Relaxed crystal structures

FeTe2 (Pa-3), relaxed in r2SCAN:
{"group": "Pa-3", "cell": {"a": 6.667}, "sites": [["Fe", "4a", 0, 0, 0], ["Te", "8c", 0.3775, 0.3775, 0.3775]]}

FeTe2 (Pa-3), relaxed in PBEsol:
{"group": "Pa-3", "cell": {"a": 6.178}, "sites": [["Fe", "4a", 0, 0, 0], ["Te", "8c", 0.3674, 0.3674, 0.3674]]}
